Relaxed structures: Fd-3m YRh2(100) on Fm-3m LaSe(100)

5 cells of YRh2(100) on 8 of LaSe(100), with [031] along [001]; the film is strained by +2.9% and +2.9% in the plane and −3.5% along its normal. The learned potential PET-MAD placed the film on the substrate, for up to three pairs of terminations. DFT then relaxed up to 6 Å on each side of the interface, with the rest of the substrate held and the rest of the film rigid, and the same atoms of each slab alone.

The interface (32 La, 70 Rh, 32 Se and 35 Y atoms), relaxed in r2SCAN+rVV10:
169
Lattice="8.6033 8.6033 0 -8.6033 8.6033 0 0 0 38.4" pbc="T T F"
Se -0.001 0.008 7.627
Se -4.303 4.31 7.627
Se -0.001 4.31 7.627
Se 4.301 4.31 7.627
Se -4.303 8.611 7.627
Se -0.001 8.611 7.627
Se 4.3 8.611 7.627
Se -0.001 12.913 7.627
La -2.153 2.159 7.92
La 2.149 2.159 7.92
La -6.455 6.461 7.92
La -2.153 6.461 7.92
La 2.149 6.461 7.92
La 6.45 6.461 7.92
La -2.153 10.762 7.92
La 2.149 10.762 7.92
La -0.001 0.003 10.777
Se -2.152 2.154 10.822
Se 2.15 2.154 10.822
La -4.303 4.304 10.777
La -0.001 4.304 10.777
La 4.301 4.304 10.777
Se -6.454 6.455 10.822
Se -2.152 6.455 10.822
Se 2.15 6.456 10.822
Se 6.451 6.455 10.822
La -4.303 8.606 10.777
La -0.001 8.606 10.777
La 4.301 8.606 10.777
Se -2.152 10.757 10.822
Se 2.15 10.757 10.822
La -0.001 12.908 10.777
La 2.17 6.433 13.769
Se -0.037 8.524 13.84
La -2.137 10.732 13.784
La 2.087 10.719 13.802
La -6.388 10.776 13.808
Se -4.234 12.942 13.834
La 2.143 15.057 13.789
Se 0.043 0.058 13.913
Se 0.027 4.266 13.882
La -2.163 6.343 13.856
La 6.46 6.553 13.858
Se -4.274 8.56 13.882
Se 4.277 8.633 13.861
La 6.443 10.758 13.935
Se -0.029 12.935 13.875
Se 4.241 12.852 13.924
Se 2.252 6.433 16.666
Se -2.115 10.694 16.748
Se 1.798 10.679 16.792
Se -6.136 10.832 16.82
Se 2.123 15.063 16.811
La -0.162 8.286 16.94
Se 6.413 10.755 16.935
La -4.062 13.099 16.921
Se -2.123 6.03 17.037
Se 6.402 6.861 16.999
La -0.172 13.012 17.04
La 0.14 0.206 17.073
La -4.158 8.485 17.055
La 4.101 12.713 17.107
La 0.758 4.242 18.241
La 3.416 8.739 18.358
Rh -6.92 9.753 19.103
Rh 2.451 11.829 19.108
Rh -0.955 1.86 19.182
Rh 3.228 5.817 19.154
Rh -1.941 7.779 19.183
Rh 5.103 11.09 19.205
Rh -2.596 13.73 19.159
Rh 0.761 7.176 19.263
Rh 0.014 12.858 19.445
Rh -4.519 8.699 19.451
Y 6.269 7.953 19.904
Y 2.075 15.066 19.862
Y -2.033 4.978 19.974
Y 0.185 9.972 20.116
Y -4.74 11.615 20.124
Rh -8.505 8.671 20.925
Rh 4.044 12.892 20.935
Rh 0.711 2.662 21.039
Rh 1.542 5.208 21.048
Rh 2.599 7.739 21.037
Rh -3.619 6.95 21.114
Rh -2.601 9.419 21.093
Rh 3.392 10.316 21.061
Rh -1.912 12.122 21.095
Rh -0.889 14.591 21.11
Y 4.634 5.698 21.809
Y 6.354 10.761 21.826
Y -0.523 7.286 21.854
Y -5.747 9.041 21.963
Y 1.254 12.506 21.962
Rh 2.47 3.486 22.796
Rh -0.174 4.333 22.781
Rh -2.717 5.125 22.797
Rh -5.311 6.007 22.8
Rh 6.821 7.831 22.786
Rh 4.261 8.615 22.792
Rh 1.623 9.477 22.791
Rh -0.94 10.355 22.828
Rh -3.573 11.2 22.823
Rh 0.807 15.536 22.797
Y 0.293 1.327 23.717
Y 2.061 6.473 23.701
Y -3.1 8.189 23.718
Y 3.818 11.622 23.719
Y -1.407 13.364 23.714
Rh -1.82 3.463 24.622
Rh 4.2 4.323 24.621
Rh -0.962 6.043 24.621
Rh 5.063 6.905 24.622
Rh -6.123 7.764 24.621
Rh -0.099 8.625 24.622
Rh 5.921 9.485 24.621
Rh -5.261 10.346 24.622
Rh 0.759 11.206 24.621
Rh 1.621 13.787 24.622
Y 1.191 3.893 25.524
Y -3.971 5.614 25.524
Y 2.912 9.055 25.524
Y -2.25 10.776 25.524
Y -0.53 15.938 25.524
Rh -0.942 1.738 26.437
Rh 3.33 6.048 26.442
Rh 0.778 6.899 26.437
Rh -1.832 7.769 26.442
Rh -4.384 8.62 26.437
Rh -6.994 9.489 26.442
Rh 5.05 11.21 26.442
Rh 2.499 12.062 26.437
Rh -0.112 12.931 26.442
Rh -2.663 13.782 26.437
Y -1.389 4.756 27.297
Y 5.494 8.197 27.297
Y 0.332 9.918 27.297
Y -4.83 11.638 27.297
Y 2.053 15.08 27.297
Rh 0.766 2.612 28.302
Rh 1.614 5.168 28.297
Rh -3.548 6.889 28.297
Rh 2.487 7.774 28.302
Rh 8.497 8.609 28.297
Rh -2.675 9.495 28.302
Rh 3.335 10.33 28.297
Rh -1.827 12.051 28.297
Rh 4.208 12.936 28.302
Rh -0.954 14.656 28.302
Y 4.633 5.613 28.986
Y -0.529 7.334 28.986
Y -5.691 9.054 28.986
Y 6.354 10.775 28.986
Y 1.192 12.496 28.986
Rh 2.576 3.434 30.008
Rh -0.189 4.348 30.014
Rh -2.586 5.155 30.008
Rh -5.351 6.068 30.014
Rh 6.694 7.789 30.014
Rh 4.297 8.596 30.008
Rh 1.532 9.509 30.014
Rh -0.865 10.317 30.008
Rh -3.63 11.23 30.014
Rh 0.855 15.479 30.008
Y 0.329 1.31 30.758
Y 2.049 6.472 30.758
Y -3.113 8.192 30.758
Y 3.77 11.634 30.758
Y -1.392 13.354 30.758

The strained slab of Fd-3m YRh2(100) alone (70 Rh and 35 Y atoms), relaxed in r2SCAN+rVV10:
105
Lattice="8.6033 8.6033 0 -8.6033 8.6033 0 0 0 25.6" pbc="T T F"
Rh -1.002 1.754 7.105
Rh 3.395 6.01 7.107
Rh 0.718 6.916 7.106
Rh -1.767 7.731 7.107
Rh -4.444 8.636 7.106
Rh -6.929 9.452 7.106
Rh 5.117 11.173 7.107
Rh 2.439 12.078 7.106
Rh -0.046 12.893 7.107
Rh -2.723 13.799 7.106
Y -1.388 4.744 7.666
Y 5.501 8.183 7.666
Y 0.334 9.905 7.666
Y -4.831 11.627 7.666
Y 2.055 15.067 7.666
Rh 0.772 2.608 8.782
Rh 1.617 5.157 8.782
Rh -3.544 6.878 8.782
Rh 2.493 7.77 8.782
Rh 8.501 8.599 8.782
Rh -2.669 9.491 8.782
Rh 3.339 10.319 8.782
Rh -1.824 12.04 8.782
Rh 4.214 12.932 8.782
Rh -0.948 14.653 8.782
Y 4.637 5.603 9.579
Y -0.525 7.324 9.579
Y -5.687 9.044 9.579
Y 6.358 10.765 9.579
Y 1.196 12.486 9.579
Rh 2.541 3.437 10.502
Rh -0.148 4.328 10.504
Rh -2.621 5.157 10.502
Rh -5.31 6.049 10.504
Rh 6.735 7.769 10.504
Rh 4.262 8.599 10.501
Rh 1.573 9.49 10.504
Rh -0.9 10.319 10.501
Rh -3.59 11.21 10.504
Rh 0.82 15.481 10.501
Y 0.336 1.302 11.402
Y 2.056 6.464 11.402
Y -3.106 8.185 11.402
Y 3.777 11.626 11.402
Y -1.385 13.346 11.402
Rh -1.816 3.454 12.354
Rh 4.204 4.313 12.353
Rh -0.958 6.034 12.353
Rh 5.067 6.895 12.354
Rh -6.12 7.754 12.353
Rh -0.095 8.615 12.354
Rh 5.925 9.475 12.353
Rh -5.257 10.336 12.354
Rh 0.763 11.196 12.353
Rh 1.625 13.777 12.354
Y 1.195 3.883 13.256
Y -3.967 5.604 13.256
Y 2.916 9.045 13.256
Y -2.246 10.766 13.256
Y -0.526 15.928 13.256
Rh -0.938 1.728 14.17
Rh 3.333 6.038 14.174
Rh 0.782 6.89 14.17
Rh -1.828 7.759 14.174
Rh -4.38 8.61 14.17
Rh -6.99 9.479 14.174
Rh 5.054 11.2 14.174
Rh 2.503 12.052 14.17
Rh -0.108 12.921 14.174
Rh -2.659 13.772 14.17
Y -1.385 4.746 15.03
Y 5.498 8.187 15.03
Y 0.336 9.908 15.03
Y -4.826 11.629 15.03
Y 2.057 15.07 15.03
Rh 0.77 2.602 16.034
Rh 1.618 5.158 16.029
Rh -3.544 6.879 16.029
Rh 2.491 7.764 16.034
Rh 8.501 8.6 16.029
Rh -2.671 9.485 16.034
Rh 3.339 10.32 16.029
Rh -1.823 12.041 16.029
Rh 4.212 12.926 16.034
Rh -0.95 14.647 16.034
Y 4.637 5.603 16.718
Y -0.525 7.324 16.718
Y -5.687 9.045 16.718
Y 6.358 10.765 16.718
Y 1.196 12.486 16.718
Rh 2.58 3.424 17.74
Rh -0.185 4.338 17.747
Rh -2.582 5.145 17.74
Rh -5.347 6.059 17.747
Rh 6.698 7.779 17.747
Rh 4.301 8.586 17.74
Rh 1.536 9.5 17.747
Rh -0.861 10.307 17.74
Rh -3.626 11.22 17.747
Rh 0.859 15.469 17.74
Y 0.332 1.3 18.49
Y 2.053 6.462 18.49
Y -3.109 8.183 18.49
Y 3.774 11.624 18.49
Y -1.388 13.345 18.49

The interface (32 La, 70 Rh, 32 Se and 35 Y atoms), relaxed in r2SCAN+rVV10:
169
Lattice="8.6033 8.6033 0 -8.6033 8.6033 0 0 0 38.4" pbc="T T F"
Se -0.001 0.008 7.527
Se -4.303 4.31 7.527
Se -0.001 4.31 7.527
Se 4.301 4.31 7.527
Se -4.303 8.611 7.527
Se -0.001 8.611 7.527
Se 4.3 8.611 7.527
Se -0.001 12.913 7.527
La -2.153 2.159 7.82
La 2.149 2.159 7.82
La -6.455 6.461 7.82
La -2.153 6.461 7.82
La 2.149 6.461 7.82
La 6.45 6.461 7.82
La -2.153 10.762 7.82
La 2.149 10.762 7.82
La -0.001 0.003 10.677
Se -2.152 2.154 10.722
Se 2.15 2.154 10.722
La -4.303 4.304 10.677
La -0.001 4.304 10.677
La 4.301 4.304 10.677
Se -6.454 6.455 10.722
Se -2.152 6.455 10.722
Se 2.15 6.456 10.722
Se 6.451 6.455 10.722
La -4.303 8.606 10.677
La -0.001 8.606 10.677
La 4.301 8.606 10.677
Se -2.152 10.757 10.722
Se 2.15 10.757 10.722
La -0.001 12.908 10.677
La -2.147 6.447 13.638
La -2.066 2.142 13.697
Se -4.265 4.271 13.733
La 2.163 6.543 13.656
Se -0.05 8.665 13.681
La -6.407 10.742 13.741
La -2.242 10.773 13.7
La 2.144 10.777 13.711
La 2.135 15 13.749
Se 0.063 4.323 13.814
Se 4.278 4.374 13.8
La 6.462 6.494 13.752
Se -4.326 8.544 13.812
Se 4.343 8.674 13.789
Se -0.054 12.888 13.845
Se -8.548 8.586 13.87
Se 2.179 6.94 16.523
Se -1.969 6.431 16.555
La -0.188 8.827 16.644
Se -1.869 2.151 16.716
Se -2.631 10.684 16.683
La -4.117 4.148 16.79
Se 6.473 6.56 16.814
Se -6.142 10.557 16.765
Se 2.118 10.82 16.772
Se 2.048 14.744 16.798
La 4.16 4.572 16.918
La 0.277 4.55 16.966
La -8.393 8.747 17.518
La -4.232 7.949 17.61
La -0.344 12.495 17.797
La 4.283 8.921 17.91
Rh 1.77 3.425 18.715
Rh -3.128 5.175 18.735
Rh 2.734 6.225 18.788
Rh -1.417 9.867 18.803
Rh 0.252 15.033 18.786
Y -1.275 2.89 19.573
Y -4.381 10.529 19.566
Y 2.598 13.717 19.641
Y 5.943 6.39 19.66
Y 0.755 8.184 19.835
Rh -3.993 7.274 20.246
Rh 3.681 4.484 20.448
Rh -6.667 7.955 20.416
Rh 8.035 8.635 20.361
Rh 5.315 9.421 20.354
Rh 0.286 11.3 20.419
Rh -2.184 12.171 20.401
Rh 1.063 5.154 20.532
Rh -1.547 6.179 20.541
Rh 2.945 10.391 20.501
Y 1.452 2.227 21.346
Y 3.357 7.362 21.448
Y -1.944 9.123 21.433
Y -3.631 3.977 21.459
Y -0.089 14.201 21.457
Rh -1.481 1.796 22.163
Rh -5.669 6.221 22.183
Rh 6.325 7.826 22.205
Rh -4.915 8.826 22.153
Rh -4.004 11.33 22.248
Rh 2.018 12.189 22.188
Rh -0.679 4.42 22.25
Rh 0.241 6.988 22.287
Rh 1.185 9.618 22.273
Rh -3.123 13.847 22.259
Y 2.401 4.794 23.165
Y -2.766 6.575 23.172
Y -7.883 8.281 23.151
Y 4.142 9.979 23.175
Y -1.007 11.702 23.186
Rh 0.241 2.675 24.028
Rh 4.594 6.993 24.048
Rh -5.752 10.458 24.024
Rh 1.175 13.91 24.032
Rh -2.326 3.508 24.05
Rh 1.992 7.864 24.069
Rh -0.579 8.751 24.056
Rh -3.209 9.572 24.078
Rh 3.724 13.055 24.055
Rh -1.44 14.754 24.069
Y -0.144 5.711 24.954
Y -5.306 7.432 24.954
Y 6.739 9.152 24.954
Y 1.577 10.873 24.954
Y -3.585 12.594 24.954
Rh 2.006 3.559 25.856
Rh -3.156 5.28 25.856
Rh 2.868 6.141 25.857
Rh -2.294 7.862 25.857
Rh 3.726 8.721 25.856
Rh -7.456 9.582 25.857
Rh -1.436 10.442 25.856
Rh 4.588 11.303 25.857
Rh -0.573 13.024 25.857
Rh 0.285 15.604 25.856
Y -1.074 3.154 26.777
Y 5.809 6.595 26.777
Y 0.647 8.315 26.777
Y -4.515 10.036 26.777
Y 2.367 13.477 26.777
Rh 3.731 4.413 27.706
Rh 1.172 5.268 27.71
Rh -1.431 6.134 27.706
Rh -3.99 6.989 27.71
Rh -6.593 7.854 27.706
Rh 8.055 8.709 27.71
Rh 5.452 9.575 27.706
Rh 2.893 10.43 27.71
Rh 0.29 11.296 27.706
Rh -2.269 12.151 27.71
Y 1.455 2.308 28.515
Y -3.707 4.028 28.515
Y 3.176 7.47 28.515
Y -1.987 9.19 28.515
Y -0.266 14.352 28.515
Rh -1.452 1.883 29.443
Rh -0.616 4.39 29.442
Rh -5.778 6.111 29.442
Rh 0.269 7.045 29.443
Rh 6.267 7.832 29.442
Rh -4.893 8.766 29.443
Rh 1.105 9.552 29.442
Rh -4.057 11.273 29.442
Rh 1.99 12.207 29.443
Rh -3.172 13.928 29.443
Y 2.435 4.847 30.356
Y -2.727 6.568 30.356
Y -7.889 8.288 30.356
Y 4.156 10.009 30.356
Y -1.006 11.73 30.356
Rh -2.631 3.671 30.907
Rh 4.252 7.112 30.907
Rh -0.91 8.832 30.907
Rh -6.072 10.553 30.907
Rh 0.811 13.994 30.907

The strained slab of Fd-3m YRh2(100) alone (70 Rh and 35 Y atoms), relaxed in r2SCAN+rVV10:
105
Lattice="8.6033 8.6033 0 -8.6033 8.6033 0 0 0 25.6" pbc="T T F"
Rh 1.899 3.221 6.838
Rh -3.267 4.956 6.838
Rh 3.611 8.375 6.844
Rh -1.55 10.091 6.843
Rh 0.178 15.269 6.839
Y -1.006 3.161 7.381
Y 5.878 6.599 7.385
Y 0.718 8.327 7.388
Y -4.444 10.046 7.385
Y 2.437 13.483 7.382
Rh 3.672 4.411 8.343
Rh 1.175 5.244 8.334
Rh -1.489 6.132 8.344
Rh -3.986 6.968 8.336
Rh -6.652 7.854 8.343
Rh 8.058 8.687 8.334
Rh 5.39 9.571 8.342
Rh 2.897 10.406 8.334
Rh 0.228 11.292 8.342
Rh -2.265 12.126 8.333
Y 1.53 2.172 9.211
Y -3.63 3.894 9.21
Y 3.252 7.328 9.219
Y -1.912 9.049 9.219
Y -0.188 14.217 9.212
Rh -1.422 1.903 10.03
Rh 0.301 7.064 10.031
Rh -4.863 8.787 10.033
Rh 2.02 12.227 10.03
Rh -3.14 13.947 10.03
Rh -0.562 4.452 10.093
Rh -5.724 6.172 10.092
Rh 6.321 7.893 10.092
Rh 1.159 9.613 10.094
Rh -4.002 11.334 10.093
Y 2.417 4.804 10.983
Y -2.744 6.525 10.984
Y -7.906 8.248 10.983
Y 4.139 9.969 10.981
Y -1.023 11.688 10.982
Rh 0.267 2.722 11.924
Rh -2.3 3.577 11.895
Rh 4.585 7.019 11.896
Rh 1.988 7.884 11.925
Rh -0.578 8.739 11.896
Rh -3.175 9.605 11.925
Rh -5.741 10.46 11.896
Rh 3.709 13.046 11.923
Rh 1.143 13.901 11.896
Rh -1.452 14.766 11.924
Y -0.138 5.728 12.8
Y -5.3 7.449 12.8
Y 6.745 9.169 12.8
Y 1.583 10.89 12.8
Y -3.579 12.611 12.8
Rh 2.011 3.576 13.702
Rh -3.151 5.297 13.702
Rh 2.874 6.158 13.703
Rh -2.288 7.879 13.703
Rh 3.732 8.738 13.702
Rh -7.45 9.599 13.703
Rh -1.43 10.459 13.702
Rh 4.594 11.32 13.703
Rh -0.567 13.041 13.703
Rh 0.291 15.621 13.702
Y -1.068 3.171 14.623
Y 5.814 6.612 14.623
Y 0.652 8.332 14.623
Y -4.509 10.053 14.623
Y 2.373 13.495 14.623
Rh 3.737 4.43 15.552
Rh 1.178 5.285 15.556
Rh -1.425 6.151 15.552
Rh -3.984 7.006 15.556
Rh -6.587 7.871 15.552
Rh 8.06 8.726 15.556
Rh 5.458 9.592 15.552
Rh 2.898 10.447 15.556
Rh 0.296 11.313 15.552
Rh -2.264 12.168 15.556
Y 1.461 2.325 16.361
Y -3.701 4.045 16.361
Y 3.181 7.487 16.361
Y -1.981 9.207 16.361
Y -0.26 14.369 16.361
Rh -1.446 1.901 17.289
Rh -0.61 4.407 17.288
Rh -5.772 6.128 17.288
Rh 0.275 7.063 17.289
Rh 6.273 7.849 17.288
Rh -4.887 8.783 17.289
Rh 1.111 9.569 17.288
Rh -4.051 11.29 17.288
Rh 1.996 12.225 17.289
Rh -3.167 13.945 17.289
Y 2.441 4.864 18.202
Y -2.721 6.585 18.202
Y -7.883 8.306 18.202
Y 4.162 10.026 18.202
Y -1 11.747 18.202
Rh -2.625 3.688 18.753
Rh 4.258 7.129 18.753
Rh -0.904 8.85 18.753
Rh -6.066 10.57 18.753
Rh 0.817 14.012 18.753

The interface (32 La, 70 Rh, 32 Se and 35 Y atoms), relaxed in r2SCAN+rVV10:
169
Lattice="8.6033 8.6033 0 -8.6033 8.6033 0 0 0 38.4" pbc="T T F"
Se -0.001 0.008 7.62
Se -4.303 4.31 7.62
Se -0.001 4.31 7.62
Se 4.301 4.31 7.62
Se -4.303 8.611 7.62
Se -0.001 8.611 7.62
Se 4.3 8.611 7.62
Se -0.001 12.913 7.62
La -2.153 2.159 7.914
La 2.149 2.159 7.914
La -6.455 6.461 7.914
La -2.153 6.461 7.914
La 2.149 6.461 7.914
La 6.45 6.461 7.914
La -2.153 10.762 7.914
La 2.149 10.762 7.914
La -0.001 0.003 10.771
Se -2.152 2.154 10.815
Se 2.15 2.154 10.815
La -4.303 4.304 10.771
La -0.001 4.304 10.771
La 4.301 4.304 10.771
Se -6.454 6.455 10.815
Se -2.152 6.455 10.815
Se 2.15 6.456 10.815
Se 6.451 6.455 10.815
La -4.303 8.606 10.771
La -0.001 8.606 10.771
La 4.301 8.606 10.771
Se -2.152 10.757 10.815
Se 2.15 10.757 10.815
La -0.001 12.908 10.771
Se 8.569 8.61 13.749
La 6.367 10.732 13.744
La -2.115 6.411 13.781
La -6.406 6.502 13.759
La 6.38 6.46 13.799
La -6.404 10.729 13.761
La -2.093 10.821 13.846
La 2.122 10.805 13.797
Se -4.304 12.88 13.836
Se -0.024 4.206 13.934
Se -4.311 4.323 13.938
La 2.114 6.366 13.873
Se -4.194 8.622 13.929
Se 4.192 8.589 13.942
Se 0.014 13.002 13.936
Se 0.016 8.596 13.974
Se -6.174 6.649 16.711
La 8.537 8.594 16.71
Se -6.305 10.517 16.71
Se 6.154 10.639 16.711
Se -1.991 6.297 16.805
Se 6.061 6.429 16.756
Se -1.967 11.025 16.846
Se 2.02 10.977 16.821
Se 2.043 6.066 16.864
La 0.061 3.851 17.348
La 0.069 8.588 17.335
La -3.831 8.749 17.281
La -0.05 13.435 17.279
La 3.817 8.429 17.415
La -4.335 4.389 17.668
La -4.616 12.116 18.679
Rh -0.362 16.46 19.026
Y -6.329 7.608 19.436
Y 6.335 10.111 19.48
Y -1.182 6.283 19.562
Y 1.091 11.141 19.561
Y 6.034 6.527 19.686
Rh 1.11 8.294 19.884
Rh -4.005 9.7 19.946
Rh -0.316 3.568 20.005
Rh 3.723 8.119 19.962
Rh 0.144 13.945 20.005
Rh 2.025 2.436 20.097
Rh -1.471 9.177 20.115
Rh 2.993 13.435 20.207
Rh -3.118 4.171 20.266
Y 1.851 5.472 20.872
Y -1.779 11.983 21.113
Y -3.691 7.091 21.228
Y 3.668 10.606 21.303
Y 0.084 0.379 21.454
Rh 4.682 5.75 21.8
Rh 5.697 8.371 21.899
Rh -5.664 9.201 21.933
Rh 0.424 9.992 21.942
Rh -4.7 11.72 21.853
Rh -2.013 2.424 22.027
Rh -1.286 4.977 22.02
Rh -0.476 7.529 21.955
Rh 1.278 12.579 21.983
Rh 1.99 15.164 21.966
Y 2.578 7.942 22.844
Y 0.964 3.005 22.881
Y -2.62 9.587 22.94
Y -0.904 14.707 22.852
Y -4.295 4.525 23.011
Rh 3.032 4.907 23.691
Rh 0.475 5.84 23.732
Rh -3.016 12.656 23.71
Rh -2.132 6.656 23.792
Rh -4.767 7.474 23.784
Rh 4.779 10.072 23.804
Rh 2.134 10.895 23.789
Rh -0.439 11.737 23.77
Rh -7.27 8.342 23.868
Rh 7.285 9.217 23.859
Y -1.715 3.619 24.679
Y 5.168 7.061 24.679
Y 0.006 8.781 24.679
Y -5.156 10.502 24.679
Y 1.727 13.943 24.679
Rh 0.435 1.467 25.581
Rh 1.297 4.049 25.582
Rh -3.865 5.77 25.582
Rh 2.155 6.629 25.581
Rh -3.007 8.35 25.581
Rh 3.018 9.211 25.582
Rh -2.144 10.932 25.582
Rh 3.876 11.791 25.581
Rh -1.286 13.512 25.581
Rh -0.423 16.093 25.582
Y 4.312 4.477 26.521
Y -0.85 6.198 26.521
Y -6.012 7.918 26.521
Y 6.032 9.639 26.521
Y 0.87 11.36 26.521
Rh 2.131 2.333 27.408
Rh -0.381 3.174 27.419
Rh -3.031 4.054 27.408
Rh 6.501 6.615 27.419
Rh 3.852 7.496 27.408
Rh 1.339 8.336 27.419
Rh -1.31 9.216 27.408
Rh -3.823 10.057 27.419
Rh 3.06 13.498 27.419
Rh 0.41 14.378 27.408
Y 0.012 0.175 28.3
Y 1.732 5.337 28.3
Y -3.429 7.058 28.3
Y 3.453 10.499 28.3
Y -1.709 12.22 28.3
Rh -2.133 2.348 29.183
Rh -1.293 4.878 29.192
Rh 4.749 5.789 29.183
Rh -6.455 6.598 29.192
Rh -0.413 7.51 29.183
Rh 5.589 8.319 29.192
Rh -5.575 9.23 29.183
Rh 0.427 10.04 29.192
Rh -4.735 11.76 29.192
Rh 1.308 12.672 29.183
Y 0.877 2.755 30.21
Y -4.285 4.476 30.21
Y 2.598 7.917 30.21
Y -2.564 9.637 30.21
Y -0.844 14.799 30.21
Rh 2.954 4.931 30.819
Rh 0.519 5.737 30.81
Rh -2.208 6.652 30.819
Rh -4.643 7.458 30.81
Rh -7.37 8.372 30.819
Rh 7.401 9.178 30.81
Rh 4.675 10.093 30.819
Rh 2.239 10.899 30.81
Rh -0.487 11.814 30.819
Rh -2.923 12.62 30.81

The strained slab of Fd-3m YRh2(100) alone (70 Rh and 35 Y atoms), relaxed in r2SCAN+rVV10:
105
Lattice="8.6033 8.6033 0 -8.6033 8.6033 0 0 0 25.6" pbc="T T F"
Rh -0.218 16.947 6.745
Y 6.567 10.566 7.149
Y -6.235 7.761 7.352
Y 0.878 11.673 7.444
Y -0.744 6.179 7.493
Y 6.283 6.807 7.539
Rh 2.042 2.148 8.212
Rh -0.169 3.44 8.206
Rh -3.116 4.244 8.207
Rh 1.218 8.342 8.16
Rh -1.373 9.236 8.188
Rh 3.042 13.474 8.207
Rh 0.172 14.404 8.207
Rh 3.651 7.668 8.294
Rh -3.862 9.811 8.254
Y 2.365 5.118 8.713
Y 3.558 10.437 9.098
Y -1.992 12.148 9.084
Y -3.5 7.088 9.159
Y -0.016 0.303 9.299
Rh -2.105 2.409 9.941
Rh 4.843 5.796 9.886
Rh 5.657 8.359 9.897
Rh 0.397 10.086 9.907
Rh -4.751 11.642 9.929
Rh -1.307 4.969 10.012
Rh -6.502 6.589 9.961
Rh -0.442 7.537 9.985
Rh -5.641 9.136 10.004
Rh 1.248 12.638 9.96
Y 2.499 7.836 10.827
Y 0.921 2.924 10.871
Y -4.322 4.456 10.884
Y -2.596 9.594 10.898
Y -0.897 14.742 10.86
Rh 3.019 4.922 11.688
Rh 0.446 5.796 11.734
Rh 4.729 10.077 11.721
Rh 2.145 10.901 11.724
Rh -0.456 11.766 11.744
Rh -2.176 6.648 11.766
Rh -4.753 7.432 11.774
Rh -7.299 8.319 11.841
Rh 7.275 9.251 11.828
Rh -3.022 12.618 11.756
Y -1.725 3.612 12.669
Y 5.158 7.054 12.669
Y -0.004 8.774 12.669
Y -5.166 10.495 12.669
Y 1.716 13.936 12.669
Rh 0.425 1.46 13.571
Rh 1.287 4.042 13.572
Rh -3.875 5.763 13.572
Rh 2.145 6.623 13.571
Rh -3.017 8.343 13.571
Rh 3.008 9.204 13.572
Rh -2.154 10.925 13.572
Rh 3.866 11.784 13.571
Rh -1.296 13.505 13.571
Rh -0.434 16.087 13.572
Y 4.301 4.47 14.511
Y -0.86 6.191 14.511
Y -6.022 7.912 14.511
Y 6.022 9.632 14.511
Y 0.86 11.353 14.511
Rh 2.121 2.327 15.398
Rh -0.391 3.167 15.409
Rh -3.041 4.047 15.398
Rh 6.491 6.609 15.409
Rh 3.841 7.489 15.398
Rh 1.329 8.329 15.409
Rh -1.32 9.209 15.398
Rh -3.833 10.05 15.409
Rh 3.05 13.491 15.409
Rh 0.4 14.371 15.398
Y 0.002 0.168 16.289
Y 1.722 5.33 16.289
Y -3.44 7.051 16.289
Y 3.443 10.492 16.289
Y -1.719 12.213 16.289
Rh -2.143 2.341 17.173
Rh -1.303 4.871 17.182
Rh 4.739 5.782 17.173
Rh -6.465 6.592 17.182
Rh -0.423 7.503 17.173
Rh 5.579 8.312 17.182
Rh -5.585 9.223 17.173
Rh 0.417 10.033 17.182
Rh -4.745 11.754 17.182
Rh 1.298 12.665 17.173
Y 0.867 2.748 18.199
Y -4.295 4.469 18.199
Y 2.587 7.91 18.199
Y -2.574 9.631 18.199
Y -0.854 14.793 18.199
Rh 2.944 4.924 18.809
Rh 0.509 5.73 18.8
Rh -2.218 6.645 18.809
Rh -4.654 7.451 18.8
Rh -7.38 8.366 18.809
Rh 7.391 9.172 18.8
Rh 4.665 10.086 18.809
Rh 2.229 10.892 18.8
Rh -0.497 11.807 18.809
Rh -2.933 12.613 18.8
